Relaxed surfaces of Na2MgGeO4 (Pc)

Miller indices refer to the conventional cell with roughly a = 5.4 Å, b = 5.6 Å, c = 8.9 Å, beta = 127.0°. A slab's termination, or an adsorbate's site, needn't be the most stable one. Unless it was free, the lattice is the bulk crystal's, which may come from another functional.

A (010) slab (4 Ge, 4 Mg, 8 Na and 16 O atoms), relaxed in RPBE:
32
Lattice="5.5133 0 0 -0.01 7.2666 0 0 0 24.676" pbc="T T F"
Na 5.451 5.497 7.516
O 3.149 5.755 7.512
O 3.457 1.481 7.865
Mg 5.344 1.722 8.073
O 0.901 0.166 8.31
Na 2.746 3.686 8.425
Ge 2.689 7.199 8.396
O 0.333 3.466 8.776
O 3.101 7.046 10.171
Ge 5.428 3.649 10.541
Na 0 7.171 10.534
O 3.66 3.851 10.691
Na 2.748 1.791 11.239
O 0.744 5.074 11.213
Mg 2.7 5.467 11.301
O 0.373 2.143 11.414
O 3.125 5.777 13.262
Mg 5.462 1.834 13.375
Na 5.499 5.424 13.437
O 3.506 1.441 13.463
O 0.909 0.217 13.985
Ge 2.676 0.016 14.135
Na 2.762 3.538 14.142
O 0.349 3.413 14.505
O 3.085 7.099 15.9
Na 5.507 0.053 16.251
Ge 5.45 3.566 16.28
O 3.653 3.799 16.366
Mg 2.583 5.356 16.603
O 0.695 5.115 16.811
Na 2.699 1.864 17.16
O 0.397 2.122 17.164

A (010) slab with H added as an adsorbate (4 Ge, 1 H, 4 Mg, 8 Na and 16 O atoms, net moment 0.1 μB), relaxed in RPBE with the first 20 atoms held:
33
Lattice="5.5133 0 0 -0.01 7.2666 0 0 0 24.676" pbc="T T F"
Na 5.451 5.497 6.266
O 3.149 5.755 6.262
O 3.457 1.481 6.615
Mg 5.344 1.722 6.823
O 0.901 0.166 7.06
Ge 2.689 7.199 7.146
Na 2.746 3.686 7.175
O 0.334 3.466 7.526
O 3.101 7.046 8.921
Ge 5.428 3.649 9.291
Na 0 7.171 9.284
O 3.66 3.851 9.441
Na 2.748 1.791 9.989
O 0.744 5.074 9.963
Mg 2.7 5.467 10.051
O 0.373 2.143 10.164
O 3.125 5.777 12.012
Mg 5.462 1.834 12.125
O 3.506 1.441 12.213
Na 5.499 5.424 12.187
O 0.913 0.233 12.79
Ge 2.691 0.007 12.909
Na 2.759 3.577 12.966
O 0.351 3.383 13.335
O 3.134 7.107 14.671
Na 0.017 0.004 15.006
Ge 5.42 3.733 15.033
O 3.643 3.818 15.228
O 0.747 5.153 15.663
Mg 2.672 5.465 15.667
Na 2.824 1.777 16.008
O 0.419 2.174 16.025
H 0.226 2.349 16.969
